Relaxed structures from a DFT study of a single Mo adatom on Mo(110) with Zr in a quarter of its top layer

They can include metastable forms and reference structures, such as a clean host or a free molecule. Learned potentials proposed many of the starting structures, and made any amorphous part.

A clean slab (Mo60Zr4), relaxed in r2SCAN+rVV10 with the first 32 atoms held:
64
Lattice="10.8887 0 0 -3.6296 10.266 0 0 0 22.2" pbc="T T F"
Mo 0 0 2
Mo 2.722 0 2
Mo 5.444 0 2
Mo 8.166 0 2
Mo -0.907 2.567 2
Mo 1.815 2.567 2
Mo 4.537 2.567 2
Mo 7.259 2.567 2
Mo -1.815 5.133 2
Mo 0.907 5.133 2
Mo 3.63 5.133 2
Mo 6.352 5.133 2
Mo -2.722 7.699 2
Mo 0 7.699 2
Mo 2.722 7.699 2
Mo 5.444 7.699 2
Mo 0.907 1.283 4.223
Mo 3.63 1.283 4.223
Mo 6.352 1.283 4.223
Mo 9.074 1.283 4.223
Mo 0 3.85 4.223
Mo 2.722 3.85 4.223
Mo 5.444 3.85 4.223
Mo 8.166 3.85 4.223
Mo -0.907 6.416 4.223
Mo 1.815 6.416 4.223
Mo 4.537 6.416 4.223
Mo 7.259 6.416 4.223
Mo -1.815 8.983 4.223
Mo 0.907 8.983 4.223
Mo 3.63 8.983 4.223
Mo 6.352 8.983 4.223
Mo 1.821 2.575 6.424
Mo 7.265 2.575 6.424
Mo 3.624 5.125 6.424
Mo 9.068 5.125 6.424
Mo 0.006 7.708 6.424
Mo 5.45 7.708 6.424
Mo 1.809 10.257 6.424
Mo 7.253 10.257 6.424
Mo 2.69 0.023 6.468
Mo 8.134 0.023 6.468
Mo -0.875 2.543 6.468
Mo 4.57 2.543 6.468
Mo 0.875 5.156 6.468
Mo 6.319 5.156 6.468
Mo -2.69 7.676 6.468
Mo 2.755 7.676 6.468
Mo 3.63 1.283 8.568
Mo 9.074 1.283 8.568
Mo 0 3.85 8.568
Mo 2.722 3.85 8.572
Mo 5.444 3.85 8.568
Mo 8.166 3.85 8.572
Mo 1.815 6.416 8.568
Mo 7.259 6.416 8.568
Mo -1.815 8.983 8.568
Mo 0.907 8.983 8.572
Mo 3.63 8.983 8.568
Mo 6.352 8.983 8.572
Zr 0.907 1.283 8.932
Zr 6.352 1.283 8.932
Zr -0.907 6.416 8.932
Zr 4.537 6.416 8.932

A clean slab (Mo60Zr4), relaxed in PBEsol with the first 32 atoms held:
64
Lattice="10.8412 0 0 -3.6138 10.2212 0 0 0 22.1032" pbc="T T F"
Mo 0 0 1.991
Mo 2.71 0 1.991
Mo 5.421 0 1.991
Mo 8.131 0 1.991
Mo -0.903 2.555 1.991
Mo 1.807 2.555 1.991
Mo 4.517 2.555 1.991
Mo 7.228 2.555 1.991
Mo -1.807 5.111 1.991
Mo 0.903 5.111 1.991
Mo 3.614 5.111 1.991
Mo 6.324 5.111 1.991
Mo -2.71 7.666 1.991
Mo 0 7.666 1.991
Mo 2.71 7.666 1.991
Mo 5.421 7.666 1.991
Mo 0.903 1.278 4.204
Mo 3.614 1.278 4.204
Mo 6.324 1.278 4.204
Mo 9.034 1.278 4.204
Mo 0 3.833 4.204
Mo 2.71 3.833 4.204
Mo 5.421 3.833 4.204
Mo 8.131 3.833 4.204
Mo -0.903 6.388 4.204
Mo 1.807 6.388 4.204
Mo 4.517 6.388 4.204
Mo 7.228 6.388 4.204
Mo -1.807 8.944 4.204
Mo 0.903 8.944 4.204
Mo 3.614 8.944 4.204
Mo 6.324 8.944 4.204
Mo 2.679 0.022 6.435
Mo 8.099 0.022 6.435
Mo -0.872 2.533 6.435
Mo 4.549 2.533 6.435
Mo 1.812 2.562 6.393
Mo 7.232 2.562 6.393
Mo 0.872 5.133 6.435
Mo 3.609 5.104 6.393
Mo 6.292 5.133 6.435
Mo 9.03 5.104 6.393
Mo -2.679 7.644 6.435
Mo 2.742 7.644 6.435
Mo 0.005 7.673 6.393
Mo 5.425 7.673 6.393
Mo 1.802 10.214 6.393
Mo 7.223 10.214 6.393
Mo 3.614 1.278 8.524
Mo 9.034 1.278 8.524
Mo 0 3.833 8.524
Mo 2.71 3.833 8.522
Mo 5.421 3.833 8.524
Mo 8.131 3.833 8.522
Mo 1.807 6.388 8.524
Mo 7.228 6.388 8.524
Mo -1.807 8.944 8.524
Mo 0.903 8.944 8.522
Mo 3.614 8.944 8.524
Mo 6.324 8.944 8.522
Zr 0.903 1.278 8.873
Zr 6.324 1.278 8.873
Zr -0.903 6.388 8.873
Zr 4.517 6.388 8.873

A clean slab (Mo60Zr4), relaxed in RPBE with the first 32 atoms held:
64
Lattice="10.9981 0 0 -3.666 10.3691 0 0 0 22.4231" pbc="T T F"
Mo 0 0 2.02
Mo 2.749 0 2.02
Mo 5.499 0 2.02
Mo 8.249 0 2.02
Mo -0.916 2.592 2.02
Mo 1.833 2.592 2.02
Mo 4.583 2.592 2.02
Mo 7.332 2.592 2.02
Mo -1.833 5.185 2.02
Mo 0.916 5.185 2.02
Mo 3.666 5.185 2.02
Mo 6.416 5.185 2.02
Mo -2.749 7.777 2.02
Mo 0 7.777 2.02
Mo 2.75 7.777 2.02
Mo 5.499 7.777 2.02
Mo 0.916 1.296 4.265
Mo 3.666 1.296 4.265
Mo 6.416 1.296 4.265
Mo 9.165 1.296 4.265
Mo 0 3.888 4.265
Mo 2.749 3.888 4.265
Mo 5.499 3.888 4.265
Mo 8.249 3.888 4.265
Mo -0.916 6.481 4.265
Mo 1.833 6.481 4.265
Mo 4.582 6.481 4.265
Mo 7.332 6.481 4.265
Mo -1.833 9.073 4.265
Mo 0.916 9.073 4.265
Mo 3.666 9.073 4.265
Mo 6.416 9.073 4.265
Mo 2.714 0.025 6.534
Mo 8.213 0.025 6.534
Mo -0.881 2.567 6.534
Mo 1.839 2.601 6.487
Mo 4.618 2.567 6.534
Mo 7.338 2.601 6.487
Mo 0.881 5.21 6.534
Mo 3.66 5.176 6.487
Mo 6.38 5.21 6.534
Mo 9.159 5.176 6.487
Mo -2.714 7.752 6.534
Mo 0.006 7.785 6.487
Mo 2.785 7.752 6.534
Mo 5.505 7.785 6.487
Mo 1.827 10.361 6.487
Mo 7.326 10.361 6.487
Mo 3.666 1.296 8.646
Mo 9.165 1.296 8.646
Mo 0 3.888 8.646
Mo 2.749 3.888 8.648
Mo 5.499 3.888 8.646
Mo 8.249 3.888 8.648
Mo 1.833 6.481 8.646
Mo 7.332 6.481 8.646
Mo -1.833 9.073 8.646
Mo 0.916 9.073 8.648
Mo 3.666 9.073 8.646
Mo 6.416 9.073 8.648
Zr 0.916 1.296 9.011
Zr 6.416 1.296 9.011
Zr -0.916 6.481 9.011
Zr 4.582 6.481 9.011
